CuHg2AlS4 (I-42m)

CuHg2AlS4 was built from CuHg2GaSe4 (I-42m; itself a constructed crystal) by replacing Ga by Al, then replacing Se by S.

Method
We optimised the atoms and lattice with plane-wave r2SCAN in our DFT code, keeping the symmetry. For comparison we relaxed it with the hybrid HSE06 (our DFT code), PBEsol (our DFT code) and r2SCAN+SOC (our DFT code).

Computing times, on virtual CPUs of a shared AMD EPYC server
Method | k-points | One run
r2SCAN (our DFT code) | 6×6×6 | 61 s on 1 CPU
r2SCAN (GPAW) | 6×6×6 | not given
PBEsol (our DFT code) | 6×6×6 | 35 s on 1 CPU
r2SCAN+SOC (our DFT code) | 6×6×6 | 1.8 min on 1 CPU
HLE17 (VASP) | 6×6×6 | not given
HSE06 (our DFT code) | 3×3×3 | 50 s on 1 CPU
r2SCANh+SOC (our DFT code) | 3×3×3 | 2.7 min on 4 CPUs
One run is the wall time to compute the 8-atom cell from scratch, at fixed geometry with those k-points, plus any analysis of its bands, orbitals and charges, which differs between methods. Semilocal runs correct the energies, forces and stresses of HSE06 (our DFT code) and r2SCANh+SOC (our DFT code) for a coarse k-mesh, and a single run's time leaves them out.

The formation energy's elemental references include the S8 molecule. The HSE06 k-mesh is coarse, which can put its gap about 0.1 eV off.

Structure
data_CuHg2AlS4
_symmetry_space_group_name_H-M 'I-42m'
_symmetry_Int_Tables_number 121
_cell_length_a 5.537
_cell_length_b 5.537
_cell_length_c 11.425
_cell_angle_alpha 90
_cell_angle_beta 90
_cell_angle_gamma 90
loop_
_atom_site_label
_atom_site_fract_x
_atom_site_fract_y
_atom_site_fract_z
Cu1 0 0 0
Al1 0 0 0.5
S1 0.2465 0.2465 0.3942
Hg1 0 0.5 0.25

Al has 4 S at 2.28 Å; Cu has 4 S at 2.32 Å; Hg has 4 S at 2.56 Å.

Properties
Property | r2SCAN | HSE06 | PBEsol | r2SCAN+SOC
Band gap (eV) | 0.55 | 1.48 | 0.29 | 0.55
Formation energy (eV/atom) | −0.594 | −0.601 | −0.505 | −0.607
Volume per atom (Å³) | 21.89 | 22.08 | 21.40 | 21.77
Bulk modulus (GPa) | n/a | n/a | 73 | n/a
Harmonic-mean electron mass (m_e) | 0.111 | 0.160 | n/a | 0.115
Harmonic-mean hole mass (m_e) | 3.49 | n/a | n/a | 2.80

In r2SCAN the gap is nearly direct; the valence edge is mainly Cu d and S p; the conduction edge is mainly Hg s and S s. LDA in the program GPAW disagrees on the harmonic-mean hole mass, giving 0.17 m_e.

Stability
At 0 K, r2SCAN finds no imaginary vibration at the zone centre.